Relaxed crystal structures

Ca2AlTaO6 (P21/c), relaxed in PBE:
{"group": "P2_1/n", "cell": {"a": 5.402, "b": 5.476, "c": 7.674, "beta": 89.87}, "sites": [["Ca", "4e", 0.9921, 0.0371, 0.2489], ["Al", "2c", 0.5, 0, 0.5], ["Ta", "2b", 0.5, 0, 0], ["O", "4e", 0.0738, 0.4825, 0.2455], ["O", "4e", 0.7163, 0.291, 0.0389], ["O", "4e", 0.7077, 0.2834, 0.4619]]}

Mg2AlTaO6 (R3), relaxed in PBE:
{"group": "R3", "cell": {"a": 5.095, "c": 14.038}, "sites": [["Mg", "3a", 0, 0, 0.359], ["Mg", "3a", 0, 0, 0.6449], ["Ta", "3a", 0, 0, 0.1528], ["Al", "3a", 0, 0, 0.855], ["O", "9b", 0.3206, 0.0283, 0.2494], ["O", "9b", 0.6944, 0.9872, 0.7586]]}

Li3MgTaO5 (P-1), relaxed in PBE:
{"group": "P-1", "cell": {"a": 5.239, "b": 7.911, "c": 5.223, "alpha": 102.38, "beta": 101.03, "gamma": 107.76}, "sites": [["Ta", "2i", 0.7867, 0.7955, 0.4008], ["Mg", "2i", 0.6052, 0.6045, 0.8042], ["Li", "1a", 0, 0, 0], ["Li", "1g", 0, 0.5, 0.5], ["Li", "2i", 0.3829, 0.8943, 0.7337], ["Li", "2i", 0.1932, 0.7041, 0.0892], ["O", "2i", 0.1727, 0.9502, 0.3686], ["O", "2i", 0.5994, 0.8413, 0.0672], ["O", "2i", 0.9773, 0.7474, 0.7317], ["O", "2i", 0.4282, 0.6577, 0.453], ["O", "2i", 0.7932, 0.5653, 0.1617]]}

Mg2AlTaO6 (R3), relaxed in PBE:
{"group": "R3", "cell": {"a": 5.116, "c": 13.689}, "sites": [["Mg", "3a", 0, 0, 0.289], ["Mg", "3a", 0, 0, 0.7939], ["Ta", "3a", 0, 0, 0.0028], ["Al", "3a", 0, 0, 0.5037], ["O", "9b", 0.0521, 0.3534, 0.0733], ["O", "9b", 0.6569, 0.9532, 0.5707]]}

LiBeTaO4 (I-4), relaxed in PBE:
{"group": "I-4", "cell": {"a": 4.715, "c": 7.844}, "sites": [["Ta", "2a", 0, 0, 0], ["Li", "2b", 0, 0, 0.5], ["Be", "2c", 0, 0.5, 0.25], ["O", "8g", 0.1794, 0.2824, 0.127]]}

YTaO4 (I41/a), relaxed in PBE:
{"group": "I4_1/a", "origin": 2, "cell": {"a": 5.235, "c": 11.079}, "sites": [["Ta", "4a", 0, 0.25, 0.125], ["Y", "4b", 0, 0.25, 0.625], ["O", "16f", 0.177, 0.9996, 0.2148]]}
